Relaxed surfaces of Mg2Si (Fm-3m)

Miller indices refer to the conventional cell with roughly a = 6.3 Å. A slab's termination, or an adsorbate's site, needn't be the most stable one. Unless it was free, the lattice is the bulk crystal's, which may come from another functional.

A (331) slab (20 Mg and 10 Si atoms), relaxed in r2SCAN:
30
Lattice="4.4714 0 0 2.2357 9.7453 0 0 0 28.1019" pbc="T T F"
Mg 2.236 1.511 7.27
Si 4.471 0.027 7.463
Mg 4.471 8.405 7.911
Mg 4.471 4.995 8.778
Si 2.236 3.601 8.944
Mg 4.471 1.996 9.334
Mg 2.236 8.761 10.01
Si 4.471 7.178 10.347
Mg 2.236 5.659 10.782
Mg 2.236 2.567 11.497
Si 4.471 1.019 11.893
Mg 4.471 9.242 12.225
Mg 4.471 6.144 12.957
Si 2.236 4.627 13.335
Mg 4.471 3.066 13.689
Mg 4.471 0.012 14.413
Si 4.471 8.196 14.767
Mg 2.236 6.679 15.145
Mg 2.236 3.581 15.877
Si 4.471 2.059 16.209
Mg 2.236 0.51 16.605
Mg 4.471 7.164 17.32
Si 2.236 5.645 17.755
Mg 4.471 4.062 18.092
Mg 4.471 1.082 18.768
Si 4.471 9.222 19.158
Mg 2.236 7.828 19.324
Mg 2.236 4.418 20.191
Si 4.471 3.05 20.639
Mg 2.236 1.567 20.831

A (110) slab (28 Mg and 14 Si atoms), relaxed in r2SCAN:
42
Lattice="4.4714 0 0 0 12.6471 0 0 0 29.97" pbc="T T F"
Si 0 6.318 7.117
Mg 2.236 4.851 7.265
Mg 2.236 7.791 7.252
Si 2.236 9.494 9.338
Si 2.236 3.155 9.362
Mg 0 4.809 9.376
Mg 0 7.839 9.366
Mg 0 1.765 9.514
Mg 0 10.883 9.502
Mg 2.236 1.59 11.622
Mg 2.236 4.748 11.62
Mg 2.236 7.909 11.607
Mg 2.236 11.049 11.608
Si 0 12.645 11.557
Si 0 6.325 11.664
Mg 0 1.594 13.866
Si 2.236 3.154 13.882
Mg 0 4.754 13.87
Mg 0 7.896 13.864
Si 2.236 9.494 13.855
Mg 0 11.053 13.858
Si 0 0.007 16.088
Mg 2.236 1.568 16.104
Mg 2.236 4.756 16.112
Si 0 6.315 16.115
Mg 2.236 7.913 16.106
Mg 2.236 11.055 16.1
Mg 0 1.572 18.348
Si 2.236 9.484 18.306
Mg 0 11.061 18.35
Si 2.236 3.163 18.413
Mg 0 4.76 18.362
Mg 0 7.9 18.363
Mg 2.236 1.397 20.456
Mg 2.236 4.926 20.468
Si 0 0.007 20.608
Si 0 6.315 20.632
Mg 2.236 7.97 20.604
Mg 2.236 11 20.594
Mg 0 8.018 22.718
Mg 0 10.958 22.705
Si 2.236 9.491 22.853

A (111) slab (12 Mg and 6 Si atoms), relaxed in r2SCAN with the first 6 atoms held:
18
Lattice="4.4714 0 0 -2.2357 3.8724 0 0 0 34.4" pbc="T T F"
Mg 0 2.582 14.462
Si 2.236 1.291 15.375
Mg 0 0 16.287
Mg 2.236 1.291 18.113
Si 0 0 19.025
Mg 0 2.582 19.938
Mg 2.236 1.291 7.335
Si 0 0 8.012
Mg 0 2.582 8.994
Mg 0 0 10.794
Si 0 2.582 11.722
Mg 2.236 1.291 12.634
Mg 0 0 21.766
Si 0 2.582 22.678
Mg 2.236 1.291 23.606
Mg 0 2.582 25.406
Si 2.236 1.291 26.388
Mg 0 0 27.065
